Relaxed structures from a DFT study of NH3 adsorbed on bare NiO(100)

They can include metastable forms and reference structures, such as a clean host or a free molecule. Learned potentials proposed many of the starting structures, and made any amorphous part.

A slab (H3NNi48O48), relaxed in r2SCAN+rVV10 with the first 32 atoms held:
100
Lattice="11.7369 0 0 0 11.7369 0 0 0 21" pbc="T T F"
O 1.479 1.464 5
O 4.413 1.464 5
O 7.348 1.464 5
O 10.282 1.464 5
Ni 0.016 2.931 5.016
Ni 2.951 2.931 5.016
Ni 5.885 2.931 5.016
Ni 8.819 2.931 5.016
O 1.479 4.398 5
O 4.413 4.398 5
O 7.348 4.398 5
O 10.282 4.398 5
Ni 0.016 5.865 5.016
Ni 2.951 5.865 5.016
Ni 5.885 5.865 5.016
Ni 8.819 5.865 5.016
O 1.479 7.332 5
O 4.413 7.332 5
O 7.348 7.332 5
O 10.282 7.332 5
Ni 0.016 8.799 5.016
Ni 2.951 8.799 5.016
Ni 5.885 8.799 5.016
Ni 8.819 8.799 5.016
O 1.479 10.266 5
O 4.413 10.266 5
O 7.348 10.266 5
O 10.282 10.266 5
Ni 0.016 11.733 5.016
Ni 2.951 11.733 5.016
Ni 5.885 11.733 5.016
Ni 8.819 11.733 5.016
Ni 1.459 1.46 7.064
Ni 4.398 1.464 7.057
Ni 7.332 1.464 7.057
Ni 10.27 1.46 7.063
O 2.933 2.933 7.055
O 5.865 2.931 7.058
O 8.796 2.934 7.054
O 11.734 2.933 7.057
Ni 1.464 4.398 7.057
Ni 4.398 4.399 7.058
Ni 7.331 4.399 7.058
Ni 10.265 4.398 7.057
O 2.931 5.865 7.059
O 5.865 5.865 7.058
O 8.799 5.865 7.059
O 11.733 5.865 7.057
Ni 1.464 7.332 7.057
Ni 4.398 7.332 7.058
Ni 7.331 7.331 7.058
Ni 10.265 7.332 7.057
O 2.933 8.797 7.055
O 5.865 8.799 7.058
O 8.796 8.796 7.054
O 11.734 8.797 7.057
Ni 1.459 10.27 7.064
Ni 4.397 10.266 7.057
Ni 7.332 10.266 7.057
Ni 10.271 10.27 7.063
O 2.933 11.733 7.057
O 5.865 11.733 7.057
O 8.797 11.734 7.057
O 11.73 11.733 7.085
O 1.475 1.49 9.118
O 4.386 1.462 9.119
O 7.312 1.462 9.119
O 10.221 1.495 9.12
Ni 2.916 2.935 9.095
Ni 5.844 2.931 9.099
Ni 8.773 2.936 9.095
Ni 11.714 2.936 9.089
O 1.447 4.402 9.119
O 4.384 4.4 9.12
O 7.314 4.4 9.12
O 10.252 4.403 9.119
Ni 2.911 5.865 9.1
Ni 5.844 5.865 9.101
Ni 8.778 5.865 9.1
Ni 11.714 5.865 9.098
O 1.447 7.328 9.119
O 4.384 7.33 9.12
O 7.314 7.33 9.12
O 10.252 7.328 9.119
Ni 2.915 8.795 9.096
Ni 5.845 8.799 9.099
Ni 8.774 8.794 9.095
Ni 11.714 8.795 9.09
O 1.475 10.24 9.118
O 10.222 10.236 9.119
O 4.386 10.268 9.119
O 7.312 10.268 9.119
Ni 2.913 11.733 9.089
Ni 5.845 11.733 9.098
Ni 8.777 11.733 9.09
Ni 11.719 11.733 9.216
N 11.651 0.011 11.262
H 11.101 0.811 11.557
H 11.189 10.908 11.594
H 0.828 0.071 11.696

A slab (H3NNi48O48), relaxed in r2SCAN+rVV10 with the first 32 atoms held:
100
Lattice="11.7369 0 0 0 11.7369 0 0 0 21" pbc="T T F"
O 1.479 1.464 5
O 4.413 1.464 5
O 7.348 1.464 5
O 10.282 1.464 5
Ni 0.016 2.931 5.016
Ni 2.951 2.931 5.016
Ni 5.885 2.931 5.016
Ni 8.819 2.931 5.016
O 1.479 4.398 5
O 4.413 4.398 5
O 7.348 4.398 5
O 10.282 4.398 5
Ni 0.016 5.865 5.016
Ni 2.951 5.865 5.016
Ni 5.885 5.865 5.016
Ni 8.819 5.865 5.016
O 1.479 7.332 5
O 4.413 7.332 5
O 7.348 7.332 5
O 10.282 7.332 5
Ni 0.016 8.799 5.016
Ni 2.951 8.799 5.016
Ni 5.885 8.799 5.016
Ni 8.819 8.799 5.016
O 1.479 10.266 5
O 4.413 10.266 5
O 7.348 10.266 5
O 10.282 10.266 5
Ni 0.016 11.733 5.016
Ni 2.951 11.733 5.016
Ni 5.885 11.733 5.016
Ni 8.819 11.733 5.016
O 5.863 -0.001 7.054
Ni 1.464 1.464 7.057
Ni 4.397 1.464 7.058
Ni 7.331 1.464 7.057
Ni 10.267 1.464 7.057
O 2.931 2.931 7.058
O 5.865 2.931 7.058
O 8.799 2.931 7.057
O 11.734 2.931 7.059
Ni 1.464 4.397 7.058
Ni 4.397 4.397 7.058
Ni 7.331 4.398 7.057
Ni 10.267 4.398 7.057
O 0 5.863 7.055
O 2.931 5.865 7.059
O 5.863 5.862 7.055
O 8.801 5.863 7.056
Ni 1.463 7.332 7.057
Ni 4.398 7.331 7.057
Ni 7.336 7.336 7.063
Ni 10.262 7.336 7.065
O 2.931 8.799 7.057
O 5.862 8.799 7.056
O 8.796 8.799 7.086
O 11.734 8.8 7.058
Ni 1.464 10.267 7.057
Ni 4.398 10.267 7.057
Ni 7.336 10.262 7.063
Ni 10.262 10.262 7.065
O 0 11.735 7.055
O 2.931 11.734 7.059
O 8.801 11.735 7.057
Ni 5.84 0.001 9.095
Ni 8.777 0.001 9.09
Ni 11.72 0.003 9.094
O 1.45 1.466 9.12
O 4.38 1.466 9.12
O 7.317 1.468 9.119
O 10.249 1.468 9.119
Ni 2.911 2.931 9.101
Ni 5.844 2.931 9.099
Ni 8.779 2.931 9.098
Ni 11.714 2.931 9.1
O 1.45 4.396 9.12
O 4.38 4.396 9.12
O 7.317 4.393 9.119
O 10.249 4.394 9.119
Ni 2.911 5.864 9.1
Ni 5.841 5.861 9.096
Ni 8.777 5.861 9.089
Ni 11.719 5.86 9.095
O 1.453 7.333 9.119
O 4.378 7.334 9.119
O 7.29 7.304 9.116
O 10.278 7.304 9.12
Ni 2.912 8.799 9.098
Ni 5.844 8.798 9.089
Ni 11.718 8.798 9.09
O 1.453 10.265 9.119
O 4.378 10.264 9.119
O 7.288 10.295 9.118
O 10.281 10.296 9.122
Ni 2.911 11.734 9.099
Ni 8.784 8.799 9.216
N 8.826 8.848 11.261
H 9.53 9.526 11.536
H 7.936 9.14 11.65
H 9.075 7.951 11.662

A slab (H3NNi48O48), relaxed in r2SCAN+rVV10 with the first 32 atoms held:
100
Lattice="11.7369 0 0 0 11.7369 0 0 0 21" pbc="T T F"
O 1.479 1.464 5
O 4.413 1.464 5
O 7.348 1.464 5
O 10.282 1.464 5
Ni 0.016 2.931 5.016
Ni 2.951 2.931 5.016
Ni 5.885 2.931 5.016
Ni 8.819 2.931 5.016
O 1.479 4.398 5
O 4.413 4.398 5
O 7.348 4.398 5
O 10.282 4.398 5
Ni 0.016 5.865 5.016
Ni 2.951 5.865 5.016
Ni 5.885 5.865 5.016
Ni 8.819 5.865 5.016
O 1.479 7.332 5
O 4.413 7.332 5
O 7.348 7.332 5
O 10.282 7.332 5
Ni 0.016 8.799 5.016
Ni 2.951 8.799 5.016
Ni 5.885 8.799 5.016
Ni 8.819 8.799 5.016
O 1.479 10.266 5
O 4.413 10.266 5
O 7.348 10.266 5
O 10.282 10.266 5
Ni 0.016 11.733 5.016
Ni 2.951 11.733 5.016
Ni 5.885 11.733 5.016
Ni 8.819 11.733 5.016
Ni 1.459 1.46 7.064
Ni 4.397 1.464 7.057
Ni 7.332 1.464 7.057
Ni 10.271 1.46 7.063
O 2.933 2.933 7.055
O 5.865 2.931 7.058
O 8.796 2.934 7.054
O 11.734 2.933 7.057
Ni 1.464 4.398 7.057
Ni 4.398 4.398 7.058
Ni 7.331 4.399 7.058
Ni 10.265 4.398 7.057
O 2.931 5.865 7.059
O 5.865 5.865 7.058
O 8.799 5.865 7.059
O 11.733 5.865 7.057
Ni 1.464 7.332 7.057
Ni 4.398 7.332 7.058
Ni 7.331 7.331 7.058
Ni 10.265 7.332 7.057
O 2.933 8.797 7.055
O 5.865 8.799 7.058
O 8.796 8.796 7.054
O 11.734 8.797 7.057
Ni 1.459 10.27 7.064
Ni 4.398 10.266 7.057
Ni 7.332 10.266 7.057
Ni 10.271 10.27 7.064
O 2.933 11.733 7.057
O 5.865 11.733 7.057
O 8.797 11.733 7.057
O 11.73 11.733 7.085
O 1.475 1.49 9.118
O 4.386 1.462 9.119
O 7.312 1.462 9.119
O 10.222 1.494 9.12
Ni 2.915 2.935 9.095
Ni 5.845 2.931 9.099
Ni 8.773 2.936 9.095
Ni 11.714 2.935 9.089
O 1.447 4.402 9.119
O 4.384 4.4 9.12
O 7.314 4.4 9.12
O 10.252 4.402 9.119
Ni 2.911 5.865 9.1
Ni 5.844 5.865 9.101
Ni 8.778 5.865 9.1
Ni 11.714 5.865 9.098
O 1.447 7.328 9.119
O 4.384 7.33 9.12
O 7.314 7.33 9.12
O 10.252 7.327 9.119
Ni 2.915 8.795 9.095
Ni 5.844 8.799 9.099
Ni 8.773 8.794 9.095
Ni 11.714 8.794 9.089
O 1.475 10.24 9.118
O 10.222 10.235 9.12
O 4.386 10.268 9.119
O 7.312 10.268 9.119
Ni 2.913 11.733 9.089
Ni 5.845 11.733 9.098
Ni 8.777 11.733 9.09
Ni 11.719 11.733 9.216
N 11.649 11.726 11.261
H 11.164 0.82 11.584
H 11.121 10.915 11.564
H 0.826 11.696 11.699
